Relaxed point defects in CaB2C6 (Amm2)

Each is one defect in a periodic cell, named by the atoms that it adds and removes. Nearby atoms may have rearranged, and its site needn't be the most stable one. Unless it was free, the lattice is the bulk crystal's, which may come from another functional.

B in place of one Ca atom (B17C48Ca7, charge +2, atomic moments summing to 0.5 μB), loosely relaxed in r2SCAN+rVV10:
72
Lattice="-8.8153 -5.1454 0 -8.8153 5.1454 0 0 -5.1454 -9.0129" pbc="T T T"
Ca -13.415 -5.142 -8.742
C -6.632 -6.458 -8.376
C -6.632 -3.847 -8.378
C -15.814 -3.869 -8.327
C -6.992 -1.291 -8.33
C -11.104 -6.441 -8.136
C -11.095 -3.846 -8.136
C -2.006 -3.849 -8.136
C -10.812 -1.292 -8.134
C -6.718 -2.555 -7.653
C -6.72 -7.748 -7.65
C -15.732 -5.151 -7.601
C -6.559 -5.151 -7.645
C -11.024 -7.718 -7.417
C -11.091 -5.141 -7.398
C -2.054 -5.142 -7.406
C -11.017 -2.565 -7.417
B -6.524 -5.153 -6.091
B -15.367 -2.591 -6.108
B -6.563 -2.569 -6.109
B -6.644 -0.007 -6.075
B -11.063 -2.575 -5.879
B -2.249 -2.566 -5.879
B -11.001 0.003 -5.858
B -11.03 -5.143 -5.849
C -6.523 -6.444 -5.309
C -15.383 -3.867 -5.296
C -6.542 -3.858 -5.31
C -6.573 -1.29 -5.296
C -11.01 -6.423 -5.066
C -11.01 -3.862 -5.066
C -2.208 -3.855 -5.079
C -11.022 -1.284 -5.079
Ca -17.591 -2.631 -4.647
Ca -8.781 -2.525 -4.636
Ca -13.2 -2.627 -4.285
Ca -4.382 -2.535 -4.284
C -6.627 -3.87 -3.875
C -15.434 -1.29 -3.873
C -6.612 -1.281 -3.851
C -6.61 1.265 -3.852
C -10.837 -3.875 -3.622
C -10.993 -1.271 -3.627
C -2.016 -1.268 -3.622
C -10.99 1.276 -3.629
C -6.644 -5.15 -3.145
C -15.518 -2.569 -3.119
C -6.707 -2.588 -3.117
C -6.607 -0.006 -3.126
C -10.626 -5.143 -2.892
C -10.881 -2.569 -2.89
C -2.055 -2.569 -2.888
C -11.049 0.004 -2.9
B -6.909 -2.596 -1.583
B -15.569 -0.006 -1.642
B -6.588 -0.009 -1.594
B -6.904 2.581 -1.585
B -11.198 0.002 -1.37
B -10.883 -2.566 -1.342
B -1.481 0.004 -1.32
B -10.859 2.569 -1.34
B -8.367 -5.145 -1.051
C -7.236 -3.891 -0.796
C -16.03 -1.264 -0.798
C -6.637 -1.316 -0.802
C -6.641 1.303 -0.804
C -11.167 -1.296 -0.57
C -11.15 1.301 -0.57
C -10.634 -3.828 -0.544
C -1.8 -1.309 -0.543
Ca -4.224 -0.004 -0.134
Ca -8.875 -0.012 -0.008

C in place of one Ca atom (B16C49Ca7, charge -2), loosely relaxed in r2SCAN+rVV10:
72
Lattice="-8.8153 -5.1454 0 -8.8153 5.1454 0 0 -5.1454 -9.0129" pbc="T T T"
Ca -8.758 -5.17 -8.934
Ca -4.362 -5.11 -8.908
Ca -13.178 -5.032 -8.845
C -10.987 -6.46 -8.326
C -2.104 -3.862 -8.321
C -10.892 -3.831 -8.334
C -6.581 -6.414 -8.186
C -15.432 -3.818 -8.197
C -6.582 -3.803 -8.19
C -10.826 -1.269 -8.235
C -6.569 -1.244 -8.198
C -10.99 -7.729 -7.602
C -10.95 -5.143 -7.584
C -2.157 -5.134 -7.565
C -10.921 -2.563 -7.584
C -6.622 -7.681 -7.457
C -15.43 -5.101 -7.463
C -6.609 -2.527 -7.465
C -6.604 -5.105 -7.45
B -11.01 -5.148 -6.056
B -11.025 -2.576 -6.051
B -2.243 -2.583 -6.065
B -11.108 -0.001 -6.035
B -6.657 -5.106 -5.91
B -15.517 -2.529 -5.923
B -6.695 -2.533 -5.941
B -6.671 0.044 -5.923
C -11.074 -6.437 -5.279
C -11.042 -3.869 -5.258
C -2.345 -3.86 -5.263
C -11.085 -1.288 -5.255
C -6.65 -6.386 -5.121
C -15.505 -3.817 -5.126
C -6.694 -3.821 -5.132
C -6.69 -1.24 -5.134
Ca -13.266 -2.583 -4.524
Ca -4.52 -2.525 -4.521
Ca -8.859 -2.537 -4.374
C -2.306 -1.288 -3.85
Ca -8.85 2.71 -3.949
C -11.07 -3.881 -3.818
C -11.101 -1.282 -3.806
C -11.176 1.267 -3.828
C -6.649 -3.834 -3.682
C -15.38 -1.231 -3.677
C -6.661 -1.231 -3.687
C -6.613 1.316 -3.686
C -11.028 -5.168 -3.093
C -11.092 -2.585 -3.066
C -2.386 -2.574 -3.11
C -11.117 -0.006 -3.086
C -6.571 -5.101 -2.95
C -6.612 0.043 -2.954
C -15.315 -2.531 -2.94
C -6.636 -2.528 -2.944
B -11.048 -0.002 -1.556
B -2.015 -0.001 -1.584
B -10.824 2.541 -1.63
B -11.072 -2.606 -1.528
B -6.577 -2.541 -1.398
B -15.364 0.039 -1.406
B -6.567 0.04 -1.422
B -6.467 2.622 -1.395
C -9.423 3.481 -1.403
C -11.042 -1.298 -0.752
C -10.932 1.303 -0.762
C -10.961 -3.898 -0.738
C -6.553 -3.819 -0.617
C -1.63 -1.253 -0.623
C -15.263 -1.242 -0.611
C -6.566 -1.249 -0.622
C -6.542 1.331 -0.622

C in place of one Ca atom (B16C49Ca7, charge -1, atomic moments summing to 0.5 μB), loosely relaxed in r2SCAN+rVV10:
72
Lattice="-8.8153 -5.1454 0 -8.8153 5.1454 0 0 -5.1454 -9.0129" pbc="T T T"
Ca -8.74 -5.238 -8.96
Ca -13.227 -5.067 -8.897
Ca -4.368 -5.034 -8.879
C -10.996 -6.464 -8.316
C -10.913 -3.854 -8.312
C -2.053 -3.874 -8.308
C -6.554 -6.411 -8.195
C -15.451 -3.816 -8.206
C -6.603 -3.8 -8.199
C -10.822 -1.294 -8.204
C -6.615 -1.239 -8.207
C -10.966 -7.741 -7.591
C -10.97 -5.154 -7.577
C -10.94 -2.58 -7.559
C -6.621 -7.678 -7.47
C -2.11 -5.151 -7.548
C -15.45 -5.097 -7.471
C -6.602 -5.102 -7.459
C -6.624 -2.523 -7.475
B -2.22 -2.595 -6.051
B -11.03 -5.157 -6.036
B -11.033 -2.585 -6.03
B -6.685 -2.529 -5.95
B -11.059 -0.011 -6.015
B -6.651 -5.103 -5.92
B -15.515 -2.526 -5.936
B -6.672 0.047 -5.93
C -11.083 -6.448 -5.264
C -11.057 -3.875 -5.244
C -2.293 -3.87 -5.243
C -11.069 -1.296 -5.236
C -6.641 -6.384 -5.133
C -15.511 -3.813 -5.135
C -6.686 -3.818 -5.141
C -6.67 -1.238 -5.143
Ca -13.283 -2.575 -4.509
Ca -4.513 -2.56 -4.516
Ca -8.837 -2.525 -4.37
Ca -8.826 2.754 -4.04
C -11.08 -3.886 -3.806
C -11.093 -1.287 -3.79
C -2.3 -1.293 -3.836
C -11.137 1.255 -3.811
C -6.646 -3.833 -3.692
C -15.39 -1.226 -3.687
C -6.637 -1.229 -3.696
C -6.622 1.318 -3.695
C -11.042 -5.169 -3.091
C -11.09 -2.591 -3.056
C -2.339 -2.585 -3.088
C -11.102 -0.013 -3.068
C -6.594 -5.098 -2.959
C -6.617 -2.526 -2.954
C -6.599 0.045 -2.963
C -15.348 -2.527 -2.949
B -1.965 0.01 -1.593
B -10.815 2.53 -1.603
B -11.064 -2.613 -1.518
B -11.051 -0.01 -1.538
C -9.487 3.7 -1.459
B -6.554 -2.538 -1.409
B -15.429 0.043 -1.415
B -6.543 0.043 -1.432
B -6.525 2.625 -1.404
C -10.904 -3.9 -0.729
C -11.062 -1.308 -0.74
C -10.918 1.293 -0.742
C -6.583 -3.815 -0.627
C -1.701 -1.286 -0.615
C -15.345 -1.238 -0.622
C -6.51 -1.247 -0.632
C -6.57 1.334 -0.632

C in place of one Ca atom (B16C49Ca7, charge -3, atomic moments summing to 0.6 μB), loosely relaxed in r2SCAN+rVV10:
72
Lattice="-8.8153 -5.1454 0 -8.8153 5.1454 0 0 -5.1454 -9.0129" pbc="T T T"
Ca -4.304 -5.292 -8.923
Ca -13.242 -5.144 -8.763
C -10.976 -6.444 -8.293
C -2.121 -3.86 -8.294
C -11.062 -3.836 -8.291
C -10.783 -1.281 -8.254
C -6.645 -6.395 -8.226
C -15.486 -3.808 -8.231
C -6.498 -3.799 -8.226
C -6.623 -1.238 -8.236
C -10.976 -7.72 -7.573
C -2.131 -5.142 -7.553
C -10.941 -2.553 -7.555
C -6.658 -7.667 -7.498
C -15.493 -5.094 -7.495
C -10.977 -5.137 -7.549
C -6.602 -5.093 -7.491
C -6.604 -2.52 -7.503
B -10.994 -5.142 -6.017
B -11.014 -2.569 -6.022
B -2.193 -2.575 -6.037
B -15.509 -2.52 -5.961
B -6.687 -2.525 -5.977
B -11.056 -0.002 -6.016
B -6.691 0.052 -5.955
B -6.643 -5.098 -5.948
C -11.018 -6.432 -5.241
C -6.649 -6.379 -5.158
C -11.054 -3.861 -5.22
C -2.297 -3.857 -5.238
C -15.477 -3.807 -5.16
C -6.651 -3.812 -5.168
C -11.028 -1.28 -5.219
C -6.7 -1.233 -5.168
Ca -4.479 -2.487 -4.554
Ca -13.223 -2.537 -4.523
Ca -8.858 -2.585 -4.397
Ca -8.855 2.607 -3.915
C -11.042 -3.881 -3.773
C -11.068 -1.269 -3.77
C -2.258 -1.277 -3.805
C -11.177 1.279 -3.802
C -6.626 -3.829 -3.717
C -15.385 -1.222 -3.715
C -6.653 -1.224 -3.722
C -6.568 1.325 -3.721
C -2.393 -2.561 -3.08
C -10.962 -5.162 -3.043
C -6.583 -5.093 -2.982
C -11.061 -2.576 -3.032
C -15.283 -2.519 -2.975
C -6.633 -2.521 -2.979
C -11.147 0.007 -3.047
C -6.576 0.052 -2.989
B -10.917 2.504 -1.569
B -11.055 -2.599 -1.492
B -11.191 0.002 -1.51
B -6.505 0.048 -1.453
B -1.941 -0.027 -1.514
B -6.632 -2.528 -1.432
B -15.409 0.049 -1.436
B -6.403 2.63 -1.428
C -9.394 2.89 -1.135
C -10.996 -3.898 -0.711
C -11.045 -1.287 -0.719
C -6.635 -1.232 -0.658
C -11.261 1.306 -0.698
C -6.372 1.335 -0.655
C -10.334 3.871 -0.659
C -6.609 -3.808 -0.65
C -15.308 -1.234 -0.648
Ca -8.817 0.556 -0.147

C in place of one B atom (B39C121Ca20, charge +1), loosely relaxed in r2SCAN+rVV10:
180
Lattice="-8.8153 -5.1454 -9.0129 0 -12.8635 4.5065 -13.223 5.1454 0" pbc="T T T"
Ca -8.838 -5.146 -8.977
C -15.431 -3.851 -8.275
C -11.012 -3.845 -8.258
C -19.834 -1.301 -8.222
C -11.01 -7.719 -7.535
C -15.428 -5.152 -7.541
C -11.003 -5.145 -7.523
C -19.835 -2.573 -7.529
C -15.435 -2.577 -7.549
C -19.835 0.003 -7.457
B -11.022 -12.863 -5.998
B -15.424 -10.294 -5.994
B -11.025 -10.291 -5.978
B -19.835 -7.712 -5.999
B -15.424 -7.722 -6.012
B -11.012 -7.719 -5.996
B -19.835 -5.13 -5.984
B -15.424 -5.15 -5.993
B -10.992 -5.145 -5.977
C -6.614 -5.143 -5.988
B -19.834 -2.551 -6.013
B -15.432 -2.577 -6.01
B -11.011 -2.571 -5.994
B -15.453 -0.003 -5.99
C -6.612 -6.374 -5.254
C -6.612 -3.913 -5.256
C -11.019 -14.151 -5.2
C -19.835 -11.582 -5.168
C -15.422 -11.579 -5.215
C -11.024 -11.575 -5.198
C -19.835 -9.003 -5.198
C -15.426 -9.009 -5.214
C -11.029 -9.006 -5.197
C -19.835 -6.42 -5.206
C -15.424 -6.434 -5.213
C -10.999 -6.43 -5.196
C -15.419 -3.865 -5.213
C -10.999 -3.859 -5.196
C -19.834 -3.837 -5.209
C -15.444 -1.288 -5.21
C -11.029 -1.282 -5.195
Ca -17.61 -12.865 -4.477
Ca -13.225 -12.867 -4.414
Ca -8.822 -12.859 -4.428
Ca -8.843 -7.775 -4.404
Ca -17.624 -7.712 -4.433
Ca -13.221 -7.712 -4.43
Ca -17.603 -2.625 -4.406
Ca -13.223 -2.578 -4.437
Ca -8.841 -2.515 -4.398
Ca -4.382 -2.514 -4.407
C -15.434 -14.169 -3.767
C -11.017 -14.163 -3.751
C -15.434 -11.566 -3.765
C -6.612 -11.556 -3.762
C -19.834 -9.008 -3.758
C -15.427 -9.021 -3.765
C -6.611 -9.009 -3.767
C -15.423 -6.421 -3.764
C -6.612 -6.396 -3.79
C -15.416 -3.878 -3.762
C -6.611 -3.892 -3.792
C -15.432 -1.275 -3.761
C -6.611 -1.281 -3.771
C -15.435 1.269 -3.76
C -19.835 -11.557 -3.716
C -11.023 -11.563 -3.749
C -11.03 -9.02 -3.747
C -11.012 -6.418 -3.747
C -11.013 -3.874 -3.748
C -11.031 -1.27 -3.746
C -6.612 -7.7 -3.051
C -6.611 -5.144 -3.058
C -6.611 -2.589 -3.052
C -11.01 -15.435 -3.026
C -15.444 -12.867 -3.03
C -11.02 -12.862 -3.014
C -6.611 -12.858 -3.024
C -19.834 -10.284 -3.024
C -15.434 -10.293 -3.04
C -11.024 -10.29 -3.021
C -6.611 -10.281 -3.04
C -15.425 -7.72 -3.028
C -11.025 -7.717 -3.01
C -15.42 -5.149 -3.038
C -11.013 -5.145 -3.021
C -15.42 -2.575 -3.026
C -11.028 -2.571 -3.013
C -15.433 -0.002 -3.035
C -11.025 0.004 -3.021
C -15.423 2.571 -3.023
B -6.614 -15.452 -1.507
B -11.022 -12.86 -1.467
B -6.612 -12.871 -1.484
B -15.433 -10.293 -1.501
B -11.02 -10.288 -1.483
B -6.612 -10.289 -1.505
B -15.421 -7.72 -1.481
B -11.023 -7.717 -1.464
B -6.612 -7.71 -1.499
B -15.423 -5.148 -1.499
B -11.016 -5.146 -1.483
B -6.612 -5.147 -1.509
B -15.424 -2.575 -1.479
B -11.023 -2.573 -1.468
B -6.61 -2.584 -1.499
B -2.202 -2.573 -1.476
B -15.43 -0.002 -1.496
B -11.022 0.001 -1.487
B -6.607 -0.007 -1.509
B -11.021 2.584 -1.453
C -6.613 -14.166 -0.708
C -15.448 -11.58 -0.703
C -11.018 -11.575 -0.684
C -6.611 -11.582 -0.709
C -15.416 -9.004 -0.701
C -11.024 -9 -0.681
C -6.612 -8.999 -0.715
C -15.425 -6.435 -0.7
C -11.019 -6.433 -0.682
C -6.611 -6.431 -0.715
C -15.423 -3.859 -0.699
C -11.018 -3.857 -0.686
C -6.612 -3.863 -0.715
C -2.201 -3.858 -0.697
C -15.43 -1.29 -0.698
C -11.023 -1.286 -0.69
C -6.607 -1.296 -0.717
C -2.205 -1.288 -0.696
C -11.019 1.292 -0.688
C -6.613 1.282 -0.711
Ca -13.226 -10.305 0.077
Ca -8.817 -10.286 0.087
Ca -4.404 -10.288 0.077
Ca -8.818 -5.151 0.091
Ca -13.224 -5.148 0.08
Ca -4.402 -5.146 0.085
Ca -13.229 -0.013 0.077
Ca -8.812 -0.017 0.074
Ca -4.403 0.002 0.09
C -6.61 -11.595 0.737
C -15.418 -8.991 0.749
C -6.609 -8.99 0.734
C -15.426 -6.447 0.749
C -6.609 -6.447 0.736
C -6.611 -3.849 0.736
C -6.609 -1.308 0.734
C -11.021 -11.586 0.764
C -11.024 -8.988 0.768
C -2.203 -8.992 0.75
C -11.021 -6.444 0.767
C -2.205 -6.448 0.751
C -11.021 -3.846 0.762
C -2.2 -3.847 0.752
C -11.021 -1.299 0.756
C -2.196 -1.302 0.754
C -11.02 1.296 0.753
C -6.609 -12.873 1.46
C -11.023 -10.283 1.505
C -6.609 -10.294 1.47
C -2.204 -10.291 1.485
C -15.425 -7.719 1.474
C -11.022 -7.715 1.495
C -6.606 -7.719 1.46
C -2.204 -7.719 1.476
C -11.022 -5.146 1.504
C -6.609 -5.148 1.471
C -2.204 -5.146 1.488
C -11.021 -2.57 1.482
C -6.609 -2.578 1.461
C -11.02 0.005 1.49
B -2.21 -12.864 3.012
B -6.61 -10.295 3.017
B -2.205 -10.291 3.032
B -11.021 -7.715 3.034
B -6.601 -7.721 2.999
B -11.021 -5.151 3.052
C -2.208 -11.576 3.812
C -11.021 -8.993 3.845
C -6.608 -9.01 3.796

B in place of one C atom (B41C119Ca20, charge -1), relaxed in r2SCAN+rVV10:
180
Lattice="-8.8153 -5.1454 -9.0129 0 -12.8635 4.5065 -13.223 5.1454 0" pbc="T T T"
Ca -8.772 -5.137 -8.941
C -11.02 -3.84 -8.264
C -15.426 -3.83 -8.249
C -19.834 -1.324 -8.243
C -11.019 -7.709 -7.539
C -15.428 -5.13 -7.515
C -11.017 -5.138 -7.528
C -19.833 -2.597 -7.531
C -15.427 -2.557 -7.527
C -19.836 -0.052 -7.501
B -11.019 -12.856 -6
B -15.418 -10.276 -5.974
B -11.017 -10.285 -5.985
B -19.833 -7.71 -5.991
B -15.428 -7.704 -5.992
B -11.019 -7.711 -6.004
B -6.612 -5.155 -5.97
B -19.834 -5.139 -5.974
B -15.43 -5.132 -5.972
B -11.022 -5.138 -5.985
B -19.832 -2.573 -5.99
B -15.426 -2.559 -5.993
B -11.027 -2.566 -6.004
B -15.424 0.013 -5.976
C -11.028 -14.144 -5.205
C -15.422 -11.56 -5.194
C -11.013 -11.569 -5.205
C -19.834 -8.987 -5.195
C -15.419 -8.992 -5.195
C -11.017 -8.999 -5.209
C -19.835 -6.415 -5.192
C -15.434 -6.418 -5.194
C -11.02 -6.424 -5.208
C -6.611 -6.429 -5.18
C -19.834 -3.853 -5.191
C -11.024 -3.853 -5.207
C -15.428 -3.847 -5.195
C -6.614 -3.846 -5.198
C -15.425 -1.272 -5.197
C -11.022 -1.279 -5.207
Ca -17.673 -12.851 -4.43
Ca -8.806 -12.89 -4.418
Ca -13.223 -12.849 -4.417
Ca -17.642 -7.744 -4.413
Ca -13.221 -7.706 -4.421
Ca -8.81 -7.707 -4.429
Ca -17.636 -2.563 -4.42
Ca -13.222 -2.565 -4.411
Ca -8.809 -2.568 -4.443
Ca -4.418 -2.573 -4.443
C -11.027 -14.16 -3.758
C -11.013 -11.559 -3.759
C -11.016 -9.013 -3.762
C -11.018 -6.409 -3.761
C -11.017 -3.866 -3.76
C -6.613 -3.858 -3.753
C -15.427 -1.261 -3.75
C -11.016 -1.265 -3.759
C -15.428 1.283 -3.752
C -15.429 -14.147 -3.746
C -15.425 -11.551 -3.748
B -19.836 -11.541 -3.74
C -6.613 -11.533 -3.743
C -19.835 -8.969 -3.73
C -15.418 -9.006 -3.749
C -6.612 -9.002 -3.742
C -15.431 -6.406 -3.749
C -6.612 -6.409 -3.736
C -15.429 -3.861 -3.749
C -6.612 -1.248 -3.73
C -11.029 -15.431 -3.033
C -11.02 -12.858 -3.024
C -15.429 -12.849 -3.012
C -6.615 -12.813 -3.003
C -15.416 -10.278 -3.025
C -11.015 -10.286 -3.039
C -6.613 -10.264 -3.016
C -19.835 -10.202 -2.989
C -15.425 -7.705 -3.015
C -11.017 -7.711 -3.029
C -6.614 -7.703 -3.003
C -15.428 -5.133 -3.025
C -11.017 -5.138 -3.036
C -6.613 -5.131 -3.019
C -15.428 -2.56 -3.015
C -11.014 -2.565 -3.026
C -6.613 -2.555 -3.007
C -15.427 0.011 -3.027
C -11.016 0.006 -3.034
C -15.435 2.584 -3.019
B -6.613 -15.392 -1.472
B -11.02 -12.858 -1.48
B -6.613 -12.832 -1.456
B -15.419 -10.279 -1.49
B -11.017 -10.289 -1.503
B -6.613 -10.268 -1.479
B -15.426 -7.707 -1.472
B -11.017 -7.713 -1.486
B -6.612 -7.701 -1.461
B -15.426 -5.135 -1.49
B -11.017 -5.141 -1.5
B -6.613 -5.128 -1.486
B -15.426 -2.563 -1.472
B -11.016 -2.568 -1.481
B -6.613 -2.557 -1.465
B -2.209 -2.564 -1.475
B -15.424 0.009 -1.492
B -11.017 0.002 -1.494
B -6.611 0.018 -1.477
B -11.019 2.575 -1.472
C -6.612 -14.113 -0.664
C -15.421 -11.566 -0.692
C -11.018 -11.574 -0.702
C -6.613 -11.551 -0.676
C -15.425 -8.992 -0.693
C -11.018 -9.001 -0.711
C -6.611 -8.983 -0.68
C -15.427 -6.423 -0.693
C -11.017 -6.429 -0.707
C -6.611 -6.415 -0.685
C -11.019 -3.851 -0.705
C -15.425 -3.848 -0.693
C -6.613 -3.842 -0.685
C -2.203 -3.849 -0.696
C -15.424 -1.278 -0.695
C -11.017 -1.286 -0.699
C -6.613 -1.272 -0.683
C -2.205 -1.28 -0.697
C -11.019 1.286 -0.695
C -6.61 1.306 -0.682
Ca -13.219 -10.28 0.09
Ca -8.815 -10.281 0.09
Ca -4.411 -10.283 0.083
Ca -13.217 -5.142 0.092
Ca -8.816 -5.138 0.09
Ca -4.41 -5.133 0.075
Ca -13.215 0.009 0.092
Ca -8.819 0.009 0.091
Ca -4.41 0.006 0.089
C -11.018 -11.586 0.747
C -11.019 -8.991 0.735
C -11.017 -6.443 0.742
C -11.019 -3.837 0.742
C -2.2 -1.291 0.749
C -6.611 -11.57 0.771
C -15.432 -8.981 0.753
C -6.61 -8.972 0.766
C -2.205 -8.982 0.753
C -15.429 -6.438 0.753
C -6.608 -6.43 0.762
C -2.204 -6.438 0.752
C -6.61 -3.83 0.76
C -2.204 -3.836 0.751
C -11.018 -1.304 0.752
C -6.612 -1.285 0.763
C -11.019 1.286 0.758
C -6.611 -12.84 1.498
C -11.02 -10.288 1.483
C -6.61 -10.269 1.502
C -2.209 -10.282 1.487
C -15.432 -7.709 1.479
C -11.018 -7.724 1.456
C -6.608 -7.699 1.49
C -2.205 -7.71 1.477
C -11.019 -5.132 1.473
C -6.606 -5.129 1.496
C -2.205 -5.137 1.485
C -11.018 -2.569 1.477
C -6.611 -2.558 1.486
C -11.018 -0.008 1.491
B -2.206 -12.856 3.015
B -6.609 -10.273 3.045
B -2.213 -10.284 3.031
B -11.017 -7.72 2.992
B -6.611 -7.701 3.025
B -11.018 -5.133 3.019
C -2.209 -11.568 3.809
C -11.019 -9.009 3.815
C -6.611 -8.989 3.822
C -11.017 -6.428 3.753
